Relaxed point defects in In4Se3 (Pnnm)

Each is one defect in a periodic cell, named by the atoms that it adds and removes. Nearby atoms may have rearranged, and its site needn't be the most stable one. Unless it was free, the lattice is the bulk crystal's, which may come from another functional.

In in place of one Se atom (In49Se35, charge +3), relaxed in r2SCAN+rVV10:
84
Lattice="0 0 12.2961 12.3687 0 0 0 15.3017 0" pbc="T T T"
In 6.026 0.084 0.013
In 2.076 0.817 0.017
In 0.306 2.995 0.02
In 1.255 6.5 0.012
Se 4.186 6.504 -0.001
In 1.931 10.731 0.01
Se 4.439 11.654 0.016
In 12.06 12.391 0.008
Se 8.171 13.631 0.008
In 10.643 14.766 0
In 4.116 2.999 1.668
In 7.704 1.638 1.893
Se 1.826 14.245 1.947
Se 10.401 1.205 1.987
In 6.241 4.915 1.998
In 4.508 13.862 2.043
Se 1.761 4.194 2.086
Se 10.436 6.31 2.126
In 7.883 7.187 2.066
In 4.349 8.137 2.079
Se 1.82 9.07 2.122
In 5.937 10.406 2.108
Se 10.683 11.113 2.105
In 8.212 12.009 2.142
Se 4.343 1.362 3.898
Se 7.793 3.473 3.976
In 10.326 4.381 4.033
Se 4.496 11.876 4.022
Se 7.986 13.958 4.001
In 1.766 0.514 4.104
In 0.311 2.869 4.076
In 1.988 10.955 4.069
In 12.034 12.511 4.104
In 10.548 14.862 4.095
In 1.309 6.458 4.176
Se 4.26 6.479 4.17
Se 8.043 8.819 4.174
In 11.053 8.802 4.194
In 7.435 1.215 6.121
Se 10.373 1.228 6.144
In 4.194 2.96 6.14
In 6.231 4.876 6.126
Se 10.445 6.063 6.134
In 7.975 7.047 6.147
In 4.362 8.255 6.147
In 6.143 10.404 6.144
Se 1.935 14.147 6.149
Se 1.743 4.007 6.154
Se 1.889 9.249 6.155
Se 10.6 11.32 6.157
In 8.146 12.357 6.153
In 4.895 14.186 6.18
In 1.293 6.435 8.14
Se 4.267 6.484 8.136
Se 8.095 8.825 8.102
In 11.099 8.807 8.098
In 1.76 0.5 8.203
In 0.291 2.845 8.222
In 10.319 4.378 8.232
In 1.987 10.974 8.235
In 12.022 12.513 8.196
In 10.542 14.866 8.201
Se 7.79 3.481 8.278
Se 4.485 11.92 8.305
Se 7.972 13.974 8.299
Se 4.337 1.35 8.374
Se 10.452 6.297 10.15
Se 1.738 4.162 10.211
In 6.288 4.926 10.228
In 7.91 7.202 10.205
In 4.346 8.143 10.214
Se 1.827 9.084 10.185
In 5.943 10.406 10.228
Se 10.682 11.124 10.208
In 8.21 12.022 10.16
Se 10.434 1.207 10.307
In 4.516 13.83 10.324
In 7.709 1.593 10.353
Se 1.843 14.251 10.376
In 4.137 3.05 10.55
Se 7.966 3.773 12.274
In 10.458 4.676 12.289
Se 8.058 8.837 12.286
In 11.016 8.774 12.293

In in place of one Se atom (In49Se35, charge +5), loosely relaxed in r2SCAN+rVV10:
84
Lattice="0 0 12.2961 12.3687 0 0 0 15.3017 0" pbc="T T T"
In 1.222 0.285 0.023
In 0.343 2.948 0.017
Se 4.27 6.462 0.013
In 1.312 6.573 0.008
In 1.962 10.707 0.004
Se 4.473 11.595 0.03
Se 8.206 13.527 0.01
In 6.537 5.015 1.939
Se 10.393 1.164 1.998
In 7.709 1.569 1.956
In 8.042 7.319 2.047
In 4.576 13.816 1.999
Se 1.649 4.195 2.08
Se 10.533 6.3 2.108
In 4.369 8.096 2.078
Se 1.847 9.058 2.123
Se 10.713 11.121 2.111
Se 1.865 14.072 2.07
In 5.934 10.371 2.204
In 8.223 11.948 2.201
In 4.156 3.665 2.456
Se 4.335 1.42 3.943
Se 7.828 3.471 3.964
In 10.342 4.389 4.043
Se 7.977 13.952 4
In 1.764 0.504 4.107
In 0.279 2.835 4.13
Se 4.244 6.412 4.149
In 1.995 10.926 4.09
Se 4.499 11.867 4.058
In 12.051 12.498 4.132
In 10.548 14.833 4.115
In 1.199 6.534 4.193
Se 8.07 8.853 4.188
In 11.069 8.856 4.236
In 7.44 1.168 6.113
Se 10.392 1.225 6.137
In 4.186 2.986 6.141
Se 1.731 4.032 6.143
In 6.245 4.879 6.107
Se 10.453 6.079 6.132
In 7.981 7.054 6.138
In 4.372 8.197 6.151
Se 1.901 9.18 6.156
In 6.071 10.443 6.2
Se 10.562 11.311 6.153
In 8.119 12.357 6.162
Se 1.965 14.152 6.153
In 4.891 14.194 6.19
In 1.201 6.548 8.081
Se 8.106 8.842 8.086
In 11.074 8.866 8.08
In 1.783 0.517 8.189
In 0.269 2.831 8.167
In 10.333 4.385 8.216
Se 4.285 6.408 8.16
In 1.986 10.92 8.227
In 12.054 12.502 8.153
In 10.571 14.846 8.17
Se 7.823 3.478 8.27
Se 4.483 11.9 8.316
Se 7.982 13.993 8.309
Se 4.334 1.464 8.352
In 4.129 3.722 9.832
In 8.213 11.982 10.095
In 7.726 1.492 10.234
Se 1.614 4.197 10.213
Se 10.557 6.281 10.162
In 8.059 7.302 10.227
In 4.393 8.086 10.23
Se 1.87 9.04 10.19
In 5.951 10.368 10.204
Se 10.7 11.14 10.181
Se 1.874 14.102 10.245
Se 10.437 1.182 10.287
In 6.569 4.985 10.251
In 4.538 13.744 10.418
In 6.18 0.004 12.279
Se 7.988 3.696 12.27
In 10.485 4.653 12.289
In 11.118 8.776 12.278
Se 8.162 8.942 12.276
In 12.047 12.322 12.286
In 10.563 14.745 12.286

In in place of one Se atom (In49Se35, charge -1), relaxed in r2SCAN+rVV10:
84
Lattice="0 0 12.2961 12.3687 0 0 0 15.3017 0" pbc="T T T"
In 1.179 6.475 0.006
Se 4.164 6.459 0.039
Se 8.077 8.822 0.036
In 11.01 8.82 0.032
In 1.991 10.835 0.013
In 2.221 0.789 0.272
In 3.971 2.809 1.763
In 6.23 4.7 1.8
Se 10.464 1.19 2.039
In 7.82 7.052 2.04
In 7.613 1.278 2.132
Se 1.683 4.208 2.101
Se 10.405 6.221 2.064
In 4.369 8.151 2.061
Se 1.848 9.12 2.079
In 5.923 10.459 2.053
Se 10.671 11.217 2.062
In 8.178 12.114 2.054
In 4.692 14.03 2.115
Se 1.793 14.117 2.11
Se 7.818 3.539 4.016
Se 4.318 1.37 4.135
In 0.308 2.861 4.088
In 10.338 4.415 4.071
In 1.299 6.487 4.115
Se 4.224 6.499 4.127
Se 8.055 8.79 4.07
In 11.04 8.792 4.055
In 2.003 10.877 4.139
Se 4.484 11.79 4.094
In 12.104 12.497 4.069
Se 8.046 13.901 4.082
In 10.599 14.83 4.132
In 1.757 0.478 4.187
In 7.49 1.268 6.135
Se 1.718 4.125 6.133
In 6.358 4.868 6.055
Se 10.481 6.212 6.101
In 7.951 7.142 6.143
In 5.999 10.451 6.104
Se 10.694 11.215 6.149
In 8.213 12.149 6.143
Se 10.419 1.199 6.174
In 4.174 3.129 6.163
In 4.378 8.191 6.164
Se 1.85 9.116 6.184
In 4.941 14.256 6.156
Se 1.937 14.143 6.261
Se 7.928 3.622 8.132
Se 4.361 1.464 8.231
In 0.357 2.918 8.246
In 10.427 4.506 8.192
In 1.284 6.536 8.221
Se 4.236 6.482 8.179
In 11.039 8.822 8.187
Se 8.083 8.851 8.153
In 2.005 10.858 8.241
Se 4.498 11.737 8.223
In 12.095 12.477 8.188
Se 8.074 13.844 8.223
In 10.617 14.822 8.21
In 1.823 0.558 8.286
In 7.652 1.339 9.957
In 6.29 4.853 10.102
In 4.755 13.932 10.127
Se 1.75 4.245 10.226
Se 10.495 6.283 10.217
In 7.908 7.146 10.242
Se 10.683 11.168 10.248
In 8.199 12.068 10.25
Se 10.503 1.204 10.261
In 4.419 8.097 10.269
Se 1.879 9.083 10.262
In 5.948 10.411 10.255
Se 1.97 14.334 10.452
In 4.164 2.996 10.591
In 5.598 0.739 12.144
Se 7.933 3.581 12.198
In 0.335 2.874 12.259
In 10.406 4.494 12.272
Se 4.481 11.744 12.283
In 12.118 12.497 12.287
Se 8.08 13.823 12.283
In 10.611 14.811 12.293

In in place of one Se atom (In49Se35, charge -3), relaxed in r2SCAN+rVV10:
84
Lattice="0 0 12.2961 12.3687 0 0 0 15.3017 0" pbc="T T T"
In 5.198 0.983 0.028
Se 7.89 3.573 0.017
In 10.415 4.374 0.011
In 1.185 6.435 0.004
Se 4.205 6.45 0.017
In 2 10.867 0.008
In 10.634 14.852 0.001
In 4.115 2.957 1.802
Se 10.492 6.242 2.036
In 7.907 7.13 2.009
In 4.435 8.138 2.036
Se 1.888 9.09 2.034
In 5.915 10.49 2.048
Se 10.691 11.212 2.03
In 8.195 12.103 2.037
Se 10.471 1.191 2.062
Se 1.699 4.161 2.057
In 6.281 4.819 2.086
Se 1.77 14.104 2.084
In 4.696 14.057 2.096
In 7.512 1.239 2.211
In 1.317 6.475 4.049
In 11.082 8.797 4.034
In 12.149 12.508 4.042
In 1.767 0.513 4.104
In 0.313 2.885 4.077
Se 7.934 3.62 4.121
In 10.414 4.525 4.111
Se 4.246 6.51 4.116
Se 8.142 8.858 4.068
In 1.986 10.799 4.133
Se 4.459 11.756 4.094
Se 8.059 13.798 4.12
In 10.582 14.8 4.118
Se 4.297 1.452 4.161
In 7.513 1.284 6.137
In 4.197 3.219 6.149
Se 1.725 4.17 6.142
In 7.943 7.216 6.134
In 5.912 10.489 6.136
Se 10.72 11.157 6.129
Se 1.925 14.137 6.147
Se 10.418 1.188 6.152
In 6.465 4.862 6.172
Se 10.502 6.287 6.158
In 4.399 8.168 6.17
Se 1.835 9.034 6.176
In 8.234 12.03 6.156
In 4.951 14.305 6.156
Se 4.304 1.459 8.148
In 1.772 0.518 8.185
In 0.33 2.9 8.214
Se 7.911 3.583 8.189
In 10.398 4.49 8.186
In 1.286 6.519 8.228
Se 4.242 6.491 8.209
In 11.047 8.836 8.228
Se 8.1 8.853 8.209
In 1.975 10.817 8.198
Se 4.464 11.708 8.182
In 12.113 12.502 8.18
Se 8.066 13.811 8.176
In 10.581 14.817 8.194
In 7.48 1.211 10.148
In 4.736 14.101 10.15
Se 10.441 1.199 10.242
Se 1.7 4.197 10.219
Se 10.485 6.203 10.246
In 5.919 10.472 10.228
Se 10.685 11.224 10.242
Se 1.805 14.108 10.198
In 6.293 4.797 10.255
In 7.913 7.112 10.268
In 4.432 8.125 10.281
Se 1.889 9.099 10.273
In 8.188 12.108 10.257
In 4.087 2.958 10.516
In 2.307 0.576 12.285
In 0.359 2.691 12.272
In 11.058 8.829 12.29
Se 8.157 8.875 12.282
Se 4.481 11.792 12.286
In 12.122 12.529 12.278
Se 8.087 13.857 12.294

In in place of one Se atom (In49Se35, charge +2, atomic moments summing to 0.6 μB), relaxed in r2SCAN+rVV10:
84
Lattice="0 0 12.2961 12.3687 0 0 0 15.3017 0" pbc="T T T"
In 5.944 0.129 0.031
In 2.126 0.773 0.029
In 0.326 2.956 0.011
In 1.239 6.493 0.008
Se 4.176 6.497 0.006
In 1.946 10.743 0.007
Se 4.439 11.676 0.004
In 12.064 12.392 0.003
Se 8.147 13.664 0.002
In 4.127 2.988 1.632
In 7.724 1.597 1.929
Se 10.458 1.204 1.982
In 6.252 4.898 1.992
Se 1.824 14.219 1.971
Se 1.769 4.174 2.082
Se 10.437 6.309 2.119
In 7.88 7.183 2.063
In 4.352 8.141 2.074
Se 1.822 9.072 2.111
In 5.918 10.425 2.091
Se 10.671 11.128 2.103
In 8.196 12.03 2.125
In 4.55 13.861 2.12
Se 4.334 1.373 3.906
Se 7.81 3.493 3.992
In 10.336 4.391 4.037
Se 7.994 13.967 4.004
In 1.767 0.507 4.107
In 0.318 2.869 4.074
In 1.972 10.923 4.09
Se 4.474 11.816 4.067
In 12.04 12.509 4.103
In 10.555 14.863 4.093
In 1.318 6.457 4.159
Se 4.261 6.484 4.157
Se 8.041 8.814 4.169
In 11.04 8.807 4.192
In 7.435 1.232 6.135
Se 10.375 1.225 6.143
In 4.18 2.966 6.139
Se 1.736 4.03 6.146
In 6.231 4.871 6.12
Se 10.443 6.079 6.135
In 8.142 12.349 6.145
In 7.962 7.052 6.151
In 4.369 8.242 6.151
Se 1.877 9.193 6.16
In 6.137 10.395 6.152
Se 10.602 11.323 6.156
Se 1.935 14.152 6.163
In 4.896 14.178 6.168
In 1.274 6.463 8.144
Se 4.256 6.478 8.143
Se 8.078 8.83 8.107
In 11.067 8.818 8.098
In 1.768 0.511 8.214
In 0.302 2.86 8.226
In 10.328 4.388 8.234
In 1.982 10.94 8.222
In 12.034 12.516 8.194
In 10.544 14.867 8.201
Se 7.803 3.508 8.262
Se 4.477 11.846 8.257
Se 7.981 13.967 8.29
Se 4.331 1.383 8.374
Se 1.718 4.193 10.205
In 6.273 4.941 10.21
Se 10.47 6.299 10.16
In 7.921 7.198 10.216
In 4.359 8.132 10.221
Se 1.834 9.077 10.196
In 5.931 10.414 10.235
Se 10.675 11.134 10.204
In 8.199 12.035 10.17
In 4.561 13.861 10.229
Se 10.435 1.209 10.303
In 7.687 1.593 10.349
Se 1.847 14.238 10.362
In 4.124 3.078 10.598
Se 7.972 3.774 12.271
In 10.468 4.649 12.293
Se 8.065 8.85 12.294
In 11.015 8.784 12.295
In 10.64 14.764 12.289

In in place of one Se atom (In49Se35, charge +4, atomic moments summing to 0.6 μB), loosely relaxed in r2SCAN+rVV10:
84
Lattice="0 0 12.2961 12.3687 0 0 0 15.3017 0" pbc="T T T"
In 1.395 0.328 0.008
In 0.355 2.931 0.022
Se 4.271 6.451 0.01
In 1.304 6.569 0.005
In 1.965 10.755 0.005
Se 4.46 11.658 0.015
Se 8.094 13.691 0.007
In 6.59 4.94 1.926
Se 10.455 1.163 2.016
In 8.03 7.292 2.038
In 7.708 1.42 2.123
Se 1.66 4.19 2.079
Se 10.536 6.286 2.087
In 4.386 8.094 2.066
Se 1.855 9.051 2.091
In 5.92 10.399 2.132
Se 10.668 11.15 2.089
In 8.184 12.027 2.131
In 4.616 13.848 2.074
Se 1.86 14.081 2.077
In 4.171 3.653 2.43
Se 4.331 1.447 3.97
Se 7.864 3.507 4.015
Se 8.004 13.95 4.023
In 1.767 0.514 4.11
In 0.28 2.846 4.14
In 10.362 4.431 4.065
Se 4.242 6.408 4.128
In 1.971 10.863 4.093
Se 4.473 11.788 4.085
In 12.055 12.471 4.115
In 10.584 14.823 4.125
In 1.21 6.533 4.181
Se 8.069 8.847 4.159
In 11.055 8.852 4.182
In 7.443 1.171 6.13
Se 10.403 1.222 6.138
In 4.184 3.032 6.148
In 6.295 4.869 6.12
Se 10.469 6.137 6.14
In 7.975 7.085 6.137
Se 1.73 4.062 6.152
In 4.368 8.164 6.152
Se 1.87 9.114 6.154
In 6.019 10.442 6.171
Se 10.579 11.269 6.152
In 8.131 12.29 6.153
Se 1.96 14.153 6.152
In 4.877 14.156 6.165
In 1.208 6.543 8.125
Se 8.098 8.838 8.116
In 11.054 8.865 8.118
In 1.779 0.515 8.194
In 0.277 2.84 8.174
In 10.353 4.418 8.211
Se 4.276 6.405 8.185
In 1.96 10.87 8.214
Se 4.454 11.812 8.238
In 12.048 12.483 8.167
In 10.586 14.839 8.168
Se 4.333 1.466 8.333
Se 7.854 3.5 8.25
Se 7.996 13.977 8.271
In 4.161 3.695 9.863
In 7.714 1.377 10.141
Se 1.64 4.18 10.224
Se 10.553 6.269 10.189
In 8.043 7.279 10.235
In 4.398 8.091 10.242
Se 1.869 9.047 10.216
In 5.921 10.404 10.221
Se 10.652 11.163 10.199
In 8.17 12.051 10.16
Se 1.877 14.089 10.234
Se 10.47 1.176 10.279
In 6.617 4.921 10.304
In 4.625 13.823 10.255
In 5.942 0.268 12.294
Se 8.003 3.607 12.285
In 10.469 4.607 12.293
In 11.11 8.802 12.278
Se 8.152 8.931 12.275
In 12.031 12.352 12.282
In 10.557 14.748 12.29

In in place of one Se atom (In49Se35, charge -2, atomic moments summing to 0.6 μB), loosely relaxed in r2SCAN+rVV10:
84
Lattice="0 0 12.2961 12.3687 0 0 0 15.3017 0" pbc="T T T"
In 1.189 6.447 0.017
Se 4.188 6.449 0.032
In 11.036 8.826 0.013
Se 8.12 8.86 0.01
In 1.986 10.831 0.016
In 10.625 14.826 0.004
In 2.317 0.685 0.1
In 4.063 2.845 1.773
In 6.265 4.77 1.944
Se 10.486 1.198 2.045
In 7.879 7.108 2.028
In 8.178 12.124 2.047
Se 1.713 4.167 2.079
Se 10.462 6.249 2.059
In 4.408 8.139 2.053
Se 1.869 9.09 2.066
In 5.922 10.472 2.056
Se 10.667 11.214 2.054
In 4.668 14.019 2.112
Se 1.768 14.111 2.078
In 7.593 1.294 2.155
In 1.755 0.487 4.132
Se 4.312 1.373 4.146
In 0.32 2.875 4.084
Se 7.884 3.582 4.07
In 10.385 4.475 4.089
In 1.319 6.474 4.081
Se 4.246 6.499 4.126
Se 8.091 8.835 4.081
In 11.052 8.811 4.058
In 1.983 10.837 4.134
Se 4.463 11.766 4.094
In 12.118 12.508 4.058
Se 8.04 13.875 4.096
In 10.584 14.826 4.122
Se 1.737 4.136 6.135
In 6.398 4.867 6.103
Se 10.49 6.256 6.126
In 7.945 7.177 6.143
In 5.97 10.466 6.114
Se 10.691 11.207 6.138
In 4.948 14.272 6.144
Se 10.418 1.199 6.166
In 7.509 1.296 6.157
In 4.193 3.139 6.155
In 4.388 8.182 6.17
Se 1.845 9.075 6.178
In 8.213 12.127 6.153
Se 1.919 14.127 6.19
In 1.783 0.529 8.216
Se 4.326 1.429 8.189
In 0.345 2.913 8.229
Se 7.92 3.626 8.165
In 10.417 4.51 8.19
In 1.285 6.53 8.218
Se 4.24 6.486 8.193
In 11.03 8.834 8.205
Se 8.081 8.852 8.183
In 1.987 10.839 8.218
Se 4.48 11.715 8.207
In 12.102 12.495 8.188
Se 8.053 13.849 8.215
In 10.588 14.822 8.205
In 7.598 1.328 10.065
In 4.683 13.981 10.133
Se 1.729 4.231 10.212
In 6.27 4.827 10.189
Se 10.492 6.26 10.231
In 5.939 10.434 10.244
Se 10.678 11.198 10.244
Se 10.493 1.203 10.259
In 7.907 7.129 10.261
In 4.419 8.107 10.277
Se 1.878 9.084 10.262
In 8.189 12.097 10.26
Se 1.837 14.195 10.303
In 4.11 2.947 10.556
In 5.426 0.823 12.233
In 0.368 2.777 12.262
Se 7.931 3.598 12.257
In 10.438 4.451 12.291
Se 4.469 11.751 12.285
In 12.115 12.502 12.29
Se 8.077 13.849 12.291

Se in place of one In atom (In47Se37, charge +1), relaxed in r2SCAN+rVV10:
84
Lattice="0 0 12.2961 12.3687 0 0 0 15.3017 0" pbc="T T T"
Se 7.921 3.485 0.01
In 10.399 4.433 0.025
In 11.145 8.786 0.039
In 2.033 10.951 0.033
Se 4.522 11.833 0.03
In 12.08 12.486 0.017
Se 8.049 13.844 0.026
In 10.586 14.819 0.038
In 1.755 0.426 0.072
Se 4.311 1.385 0.068
In 0.247 2.755 0.196
Se 1.711 4.169 2.035
In 6.484 4.755 2.049
Se 10.463 6.211 2.041
In 7.916 7.139 2.005
Se 1.808 9.138 2.029
In 5.91 10.46 2.037
In 7.45 1.107 2.075
Se 10.405 1.181 2.087
In 4.161 3.199 2.069
In 4.286 8.148 2.066
Se 10.686 11.184 2.07
In 8.201 12.087 2.077
Se 1.971 14.078 2.124
In 4.916 14.132 2.144
In 0.346 2.893 4.034
In 1.233 6.535 4.027
In 1.765 0.506 4.123
Se 4.313 1.479 4.13
Se 7.875 3.534 4.102
In 10.38 4.446 4.091
Se 4.199 6.466 4.093
Se 8.051 8.795 4.066
In 11.025 8.795 4.088
In 1.994 10.843 4.101
Se 4.488 11.74 4.109
In 12.09 12.455 4.126
Se 8.099 13.844 4.126
In 10.648 14.825 4.134
In 7.446 1.1 6.142
Se 10.49 6.217 6.143
In 7.949 7.152 6.142
In 4.401 8.157 6.11
In 4.86 14.115 6.143
Se 10.446 1.204 6.196
In 4.161 3.238 6.167
Se 1.677 4.144 6.152
In 6.473 4.807 6.163
Se 1.868 9.113 6.177
In 5.911 10.48 6.16
Se 10.666 11.155 6.17
In 8.195 12.081 6.162
Se 1.928 14.164 6.186
In 0.132 2.742 7.957
Se 4.315 1.45 8.201
Se 7.89 3.504 8.203
In 10.352 4.494 8.21
Se 4.241 6.515 8.185
In 1.338 6.607 8.182
Se 8.139 8.816 8.197
In 11.087 8.797 8.209
In 2.028 10.95 8.172
Se 4.519 11.826 8.189
In 12.072 12.476 8.181
Se 8.044 13.847 8.203
In 10.578 14.803 8.23
In 1.787 0.508 8.259
In 4.417 8.274 10.129
In 7.512 1.137 10.269
Se 10.411 1.171 10.271
In 4.352 3.102 10.307
Se 1.729 3.821 10.329
In 6.557 4.808 10.251
Se 10.521 6.181 10.274
In 7.992 7.184 10.261
Se 1.903 9.261 10.254
In 5.944 10.57 10.288
Se 10.704 11.184 10.261
In 8.246 12.121 10.26
Se 1.947 14.129 10.274
In 4.926 14.196 10.267
Se 1.832 6.121 11.111
Se 4.04 6.499 12.151
Se 8.127 8.851 12.292

Se in place of one In atom (In47Se37, charge +3), relaxed in r2SCAN+rVV10:
84
Lattice="0 0 12.2961 12.3687 0 0 0 15.3017 0" pbc="T T T"
In 1.831 0.61 -0.001
Se 4.323 1.549 0.003
In 0.104 2.805 0.009
Se 7.947 3.474 -0.001
In 1.194 6.448 0.006
In 4.316 8.227 1.903
In 6.578 4.827 2.003
In 7.999 7.212 2.014
In 5.718 10.64 1.97
Se 10.675 11.166 1.976
In 8.16 12.076 1.979
In 7.472 1.116 2.051
Se 10.512 1.191 2.066
In 4.242 3.283 2.072
Se 10.552 6.261 2.078
Se 1.886 14.241 2.052
In 4.782 14.188 2.1
Se 1.702 4.168 2.211
Se 1.649 8.354 2.484
In 12.36 2.662 3.985
In 2.114 6.197 3.965
Se 8.006 8.911 4.044
Se 4.313 11.762 4.047
In 12.09 12.377 4.036
Se 8.049 13.836 4.035
Se 7.894 3.507 4.091
In 10.321 4.544 4.13
Se 4.701 6.617 4.075
In 10.958 8.869 4.102
In 1.9 10.598 4.064
In 10.602 14.72 4.097
In 1.758 0.53 4.172
Se 4.24 1.574 4.165
In 7.455 1.119 6.146
Se 10.387 1.085 6.147
In 4.217 3.398 6.146
Se 1.698 4.67 6.15
In 6.619 4.839 6.146
Se 10.577 6.302 6.132
In 7.998 7.251 6.125
In 4.473 8.314 6.148
Se 1.851 8.885 6.135
Se 10.632 11.195 6.141
In 8.181 12.158 6.139
Se 1.921 14.106 6.147
In 4.853 14.201 6.14
In 5.832 10.685 6.153
In 1.763 0.534 8.116
Se 4.249 1.557 8.125
In 10.334 4.558 8.148
Se 7.91 3.513 8.193
Se 4.692 6.608 8.213
Se 7.987 8.9 8.211
In 10.93 8.866 8.177
In 1.893 10.588 8.215
Se 4.303 11.776 8.24
In 12.087 12.369 8.225
In 10.607 14.716 8.201
In 0.004 2.67 8.31
In 2.114 6.17 8.347
Se 8.056 13.822 8.252
Se 1.64 8.346 9.791
Se 1.716 4.149 10.087
In 7.463 1.096 10.208
Se 10.505 1.194 10.22
In 4.257 3.266 10.219
Se 10.553 6.273 10.197
In 4.77 14.194 10.236
Se 1.89 14.251 10.241
In 6.591 4.812 10.279
In 7.991 7.208 10.254
In 5.715 10.643 10.305
Se 10.694 11.155 10.309
In 8.17 12.052 10.301
In 4.313 8.229 10.379
In 10.344 4.602 12.281
Se 4.221 6.429 12.29
In 11.203 8.839 12.291
Se 8.235 8.866 12.276
Se 1.963 10.812 12.29
Se 4.094 12.01 12.288
In 12.242 12.484 12.293
Se 8.154 13.902 12.279
In 10.693 14.804 12.289

Se in place of one In atom (In47Se37, charge -1), relaxed in r2SCAN+rVV10:
84
Lattice="0 0 12.2961 12.3687 0 0 0 15.3017 0" pbc="T T T"
In 1.743 0.481 0.013
Se 4.342 1.376 0.029
In 0.422 2.93 0.027
In 10.433 4.397 0.017
In 11.356 8.698 0.011
In 2.043 11.002 0.014
Se 4.54 11.848 0.015
Se 8.069 13.84 0
In 10.611 14.845 0.001
In 4.207 3.17 2.04
In 6.508 4.758 2.012
Se 10.466 6.184 2.036
In 7.931 7.144 1.981
In 4.273 8.173 2.04
In 5.901 10.455 2.037
Se 10.689 11.17 2.042
In 8.202 12.055 2.033
In 7.496 1.124 2.05
Se 10.428 1.18 2.06
Se 1.751 4.075 2.113
Se 1.81 9.225 2.053
Se 1.974 14.1 2.056
In 4.926 14.15 2.098
In 1.269 6.515 4.009
In 1.782 0.461 4.099
Se 4.336 1.454 4.101
In 0.376 2.845 4.124
Se 7.886 3.562 4.076
In 10.42 4.426 4.089
Se 4.213 6.51 4.103
Se 8.062 8.771 4.069
In 11.048 8.787 4.078
In 2.011 10.885 4.116
Se 4.516 11.748 4.101
In 12.092 12.464 4.092
Se 8.076 13.79 4.088
In 10.605 14.801 4.098
In 7.416 1.118 6.101
Se 10.366 1.183 6.12
In 4.149 3.201 6.143
Se 1.702 4.162 6.143
Se 10.676 11.15 6.143
In 8.19 12.029 6.132
Se 2.018 14.054 6.1
In 4.954 14.121 6.098
In 6.443 4.805 6.15
Se 10.498 6.192 6.154
In 7.954 7.127 6.154
In 4.308 8.129 6.204
Se 1.833 9.18 6.18
In 5.904 10.415 6.152
In 1.76 0.413 8.139
Se 4.333 1.36 8.121
In 0.324 2.782 8.099
In 2.086 11.087 8.097
Se 7.893 3.519 8.194
In 10.414 4.408 8.186
In 11.131 8.748 8.179
Se 8.097 8.784 8.21
Se 4.606 11.86 8.169
In 12.065 12.491 8.153
Se 8.06 13.813 8.171
In 10.588 14.832 8.162
Se 4.17 6.494 8.274
In 1.178 6.547 9.015
Se 1.777 3.834 10.141
Se 1.921 9.432 10.146
In 7.502 1.131 10.218
Se 10.423 1.177 10.226
In 4.266 3.047 10.22
In 6.489 4.756 10.229
In 4.339 8.253 10.219
Se 10.726 11.196 10.225
In 8.25 12.097 10.24
Se 1.96 14.121 10.244
In 4.926 14.187 10.247
Se 10.432 6.136 10.258
In 7.917 7.146 10.282
In 5.949 10.516 10.283
Se 1.352 6.688 12.021
Se 3.718 6.528 12.227
Se 7.944 3.456 12.292
Se 8.184 8.833 12.275
In 12.065 12.489 12.291

Se in place of one In atom (In47Se37, charge -3), loosely relaxed in r2SCAN+rVV10:
84
Lattice="0 0 12.2961 12.3687 0 0 0 15.3017 0" pbc="T T T"
Se 7.938 3.501 0.005
Se 4.244 6.493 0.016
In 1.275 6.674 0.02
Se 8.105 8.805 -0.001
Se 4.623 1.448 0.065
In 1.934 10.828 0.051
Se 4.463 11.67 0.055
In 7.466 0.973 1.889
Se 10.489 1.22 2.016
In 7.967 7.125 2.047
Se 10.663 11.235 2.013
In 8.165 12.157 1.986
In 4.61 14.116 2.032
In 4.255 3.124 2.058
Se 1.816 4.176 2.084
In 6.531 4.744 2.077
Se 10.517 6.225 2.061
In 4.461 8.11 2.093
Se 1.913 9.028 2.097
In 5.918 10.484 2.126
Se 1.788 13.981 2.178
In 12.269 12.616 3.908
In 0.327 2.805 4.031
In 10.578 14.819 4.046
In 1.758 0.428 4.105
Se 4.309 1.416 4.142
Se 7.942 3.499 4.12
In 10.424 4.448 4.107
Se 4.239 6.417 4.116
Se 8.131 8.796 4.085
In 11.058 8.946 4.064
Se 4.452 11.75 4.134
Se 8.042 13.852 4.091
In 1.234 6.574 4.175
In 1.97 10.781 4.176
In 7.445 1.093 6.127
Se 10.399 1.163 6.12
Se 10.49 6.217 6.15
In 7.935 7.125 6.141
In 4.461 8.093 6.138
In 5.877 10.466 6.144
Se 10.621 11.174 6.073
In 8.16 12.049 6.107
In 4.17 3.144 6.227
Se 1.706 4.075 6.159
In 6.498 4.736 6.159
Se 1.926 9.031 6.199
In 4.723 14.143 6.236
Se 1.828 14.237 6.284
In 1.316 6.562 8.134
In 11.062 8.904 8.124
In 12.043 12.497 8.066
Se 7.927 3.518 8.191
In 10.418 4.452 8.213
Se 4.293 6.462 8.207
Se 8.099 8.801 8.186
Se 4.506 11.699 8.163
Se 8.01 13.795 8.165
In 10.53 14.835 8.209
Se 4.206 1.41 8.314
In 0.335 2.826 8.256
In 1.962 10.929 8.251
In 1.656 0.41 8.709
Se 1.969 13.498 10.095
Se 10.211 1.226 10.175
Se 1.826 4.345 10.152
In 6.498 4.752 10.234
Se 10.496 6.249 10.24
In 7.943 7.13 10.24
In 4.432 8.136 10.247
Se 1.888 9.08 10.245
Se 10.639 11.176 10.207
In 7.305 0.984 10.289
In 5.91 10.485 10.254
In 8.164 12.141 10.291
In 4.21 3.15 10.369
In 4.714 14.092 10.451
Se 1.296 0.952 11.717
In 0.447 3.234 12.241
In 12.088 12.537 12.183
In 11.296 15.167 12.18
In 10.364 4.494 12.294
In 11.037 8.932 12.273
Se 8.205 13.881 12.281
